Relaxed structures from a DFT study of a free-standing 0.72 nm thick (100) film of NiAl (Pm-3m); 5 atomic layers, both faces Al-terminated, with 6.1 Cl atoms/nm² adsorbed in an ordered layer on the top face

They can include metastable forms, forms that only their symmetry keeps from distorting, and reference structures, such as a clean host or a free molecule. Many lattices were held, and may come from another functional.

A film (6 Al, 1 Cl and 4 Ni atoms), relaxed in PBEsol:
11
Lattice="2.8616 2.8616 0 -2.8616 2.8616 0 0 0 20.7" pbc="T T F"
Al -1.295 1.462 7.396
Al -1.295 4.277 7.395
Ni -2.751 2.869 8.747
Ni 0.161 2.868 8.747
Al -1.295 1.437 10.223
Al -1.295 4.293 10.224
Ni -2.713 2.861 11.728
Ni 0.122 2.861 11.726
Al -1.296 1.402 13.064
Al -1.295 4.318 13.065
Cl 1.56 2.856 15.033

A film (6 Al, 1 Cl and 4 Ni atoms), relaxed in PBEsol:
11
Lattice="2.8616 2.8616 0 -2.8616 2.8616 0 0 0 20.7" pbc="T T F"
Al -1.476 4.234 7.478
Al 1.381 4.23 7.454
Ni -0.051 2.799 8.816
Ni -0.047 5.666 8.818
Al -1.481 4.233 10.316
Al 1.38 4.232 10.275
Ni -0.052 2.804 11.804
Ni -0.051 5.666 11.803
Al 1.381 4.235 13.038
Al -1.482 4.235 13.224
Cl 1.269 1.331 15.374

A film (6 Al, 1 Cl and 4 Ni atoms), relaxed in r2SCAN:
11
Lattice="2.8616 2.8616 0 -2.8616 2.8616 0 0 0 20.7" pbc="T T F"
Al -1.405 1.521 7.486
Al 1.505 1.521 7.486
Ni 0.05 0.113 8.807
Ni 0.05 2.928 8.807
Al -1.381 1.521 10.299
Al 1.482 1.521 10.299
Ni 0.05 0.074 11.807
Ni 0.05 2.967 11.807
Al -1.348 1.521 13.137
Al 1.448 1.521 13.137
Cl 0.05 1.521 15.116

A film (6 Al, 1 Cl and 4 Ni atoms), relaxed in PBEsol:
11
Lattice="2.8616 2.8616 0 -2.8616 2.8616 0 0 0 20.7" pbc="T T F"
Al -1.419 1.435 7.477
Al -1.419 4.297 7.5
Ni -2.849 2.866 8.838
Ni 0.012 2.866 8.838
Al -1.419 1.435 10.298
Al -1.419 4.297 10.337
Ni -2.849 2.866 11.826
Ni 0.012 2.866 11.826
Al -1.419 1.435 13.06
Al -1.419 4.297 13.245
Cl -1.419 4.297 15.396

A film (6 Al, 1 Cl and 4 Ni atoms), relaxed in r2SCAN:
11
Lattice="2.8616 2.8616 0 -2.8616 2.8616 0 0 0 20.7" pbc="T T F"
Al -1.419 1.435 7.494
Al -1.419 4.297 7.518
Ni -2.849 2.866 8.821
Ni 0.012 2.866 8.821
Al -1.419 1.435 10.293
Al -1.419 4.297 10.34
Ni -2.849 2.866 11.83
Ni 0.012 2.866 11.83
Al -1.419 1.435 13.036
Al -1.419 4.297 13.255
Cl -1.419 4.297 15.404
